Relaxed point defects in SnAl7Cu24 (I4/mmm)

Each is one defect in a periodic cell, named by the atoms that it adds and removes. Nearby atoms may have rearranged, and its site needn't be the most stable one. Unless it was free, the lattice is the bulk crystal's, which may come from another functional.

Al in place of one Sn atom (Al15Cu48Sn), relaxed in r2SCAN:
64
Lattice="7.2446 7.2446 0 -7.2446 7.2446 0 0 -7.2446 7.3481" pbc="T T T"
Cu -3.622 3.622 0
Cu 0 3.622 0
Cu 3.622 3.622 0
Al -1.817 5.428 0.009
Al 1.817 5.428 0.009
Cu -3.622 7.245 0
Cu 0 7.245 0.01
Cu 3.622 7.245 0
Al -1.817 9.061 0.009
Al 1.817 9.061 0.009
Cu 0 10.867 0
Cu 0 1.856 1.787
Cu -1.814 3.631 1.835
Cu 1.814 3.631 1.835
Cu -3.614 5.43 1.835
Cu 0 5.437 1.84
Cu 3.614 5.43 1.835
Cu -5.388 7.245 1.787
Cu -1.807 7.245 1.84
Cu 1.807 7.245 1.84
Cu 5.388 7.245 1.787
Cu -3.614 9.059 1.835
Cu 0 9.052 1.84
Cu 3.614 9.059 1.835
Cu -1.814 10.859 1.835
Cu 1.814 10.859 1.835
Cu 0 12.633 1.787
Sn 0 0 3.674
Cu -1.858 1.858 3.674
Cu 1.858 1.858 3.674
Al -3.622 3.622 3.674
Al 0 3.634 3.674
Al 3.622 3.622 3.674
Cu -5.386 5.386 3.674
Cu -1.807 5.438 3.674
Cu 1.807 5.438 3.674
Cu 5.386 5.386 3.674
Al -3.611 7.245 3.674
Al 0 7.245 3.674
Al 3.611 7.245 3.674
Cu -1.807 9.052 3.674
Cu 1.807 9.052 3.674
Al 0 10.855 3.674
Cu -3.631 1.814 5.513
Cu 3.631 1.814 5.513
Cu -5.43 3.614 5.513
Cu -1.814 3.631 5.513
Cu 1.814 3.631 5.513
Cu 5.43 3.614 5.513
Cu -3.614 5.43 5.513
Cu 0 5.437 5.508
Cu 3.614 5.43 5.513
Cu -1.807 7.245 5.508
Cu 1.807 7.245 5.508
Cu 0 9.052 5.508
Cu 0 -1.856 5.561
Cu -1.856 0 5.561
Cu 1.856 0 5.561
Cu 0 1.856 5.561
Al -5.428 1.817 7.339
Al 5.428 1.817 7.339
Al -1.817 5.428 7.339
Al 1.817 5.428 7.339
Cu 0 7.245 7.338

One Sn vacancy (Al14Cu48Sn), relaxed in r2SCAN:
63
Lattice="7.2446 7.2446 0 -7.2446 7.2446 0 0 -7.2446 7.3481" pbc="T T T"
Cu -3.623 3.622 0
Cu 0.001 3.622 0
Cu 3.622 3.622 0
Al -1.823 5.435 0.011
Al 1.822 5.435 0.007
Cu -3.62 7.245 0.015
Cu -0.002 7.245 0.01
Al -1.823 9.055 0.011
Al 1.822 9.054 0.007
Cu 0.001 10.867 0
Cu 0.006 1.856 1.786
Cu -5.429 3.617 1.837
Cu -1.815 3.636 1.835
Cu 1.815 3.627 1.837
Cu -3.612 5.447 1.85
Cu -0.012 5.441 1.84
Cu 3.616 5.43 1.836
Cu -5.355 7.245 1.81
Cu 1.805 7.245 1.84
Cu 5.396 7.245 1.793
Cu -3.612 9.043 1.85
Cu -0.012 9.048 1.84
Cu 3.616 9.059 1.836
Cu -1.815 10.853 1.835
Cu 0.006 12.633 1.786
Cu -1.847 7.245 1.866
Sn 0.029 0 3.674
Cu 1.898 1.834 3.674
Cu 5.393 1.772 3.674
Cu -1.847 1.857 3.674
Al -3.62 3.625 3.674
Al -0.002 3.637 3.674
Al 3.625 3.62 3.674
Cu -5.347 5.41 3.674
Cu 1.803 5.437 3.674
Cu 5.398 5.388 3.674
Cu -1.852 5.472 3.674
Al -0.016 7.245 3.674
Al 3.613 7.245 3.674
Cu 1.803 9.052 3.674
Al -0.002 10.852 3.674
Cu 1.89 0 5.538
Cu 5.397 0 5.482
Cu -3.629 1.814 5.512
Cu 3.632 1.798 5.498
Cu 7.233 1.803 5.508
Cu -5.429 3.617 5.511
Cu -1.815 3.636 5.513
Cu 1.815 3.627 5.511
Cu 5.43 3.608 5.513
Cu -3.612 5.447 5.498
Cu -0.012 5.441 5.508
Cu 3.616 5.43 5.512
Cu 1.805 7.245 5.508
Cu 0.006 -1.856 5.562
Cu -1.849 0 5.555
Cu 0.006 1.856 5.562
Al -5.422 -1.809 7.342
Al 5.422 -1.81 7.337
Cu 3.625 0 7.333
Al -5.422 1.809 7.342
Al 5.422 1.81 7.337
Cu -0.002 7.245 7.338
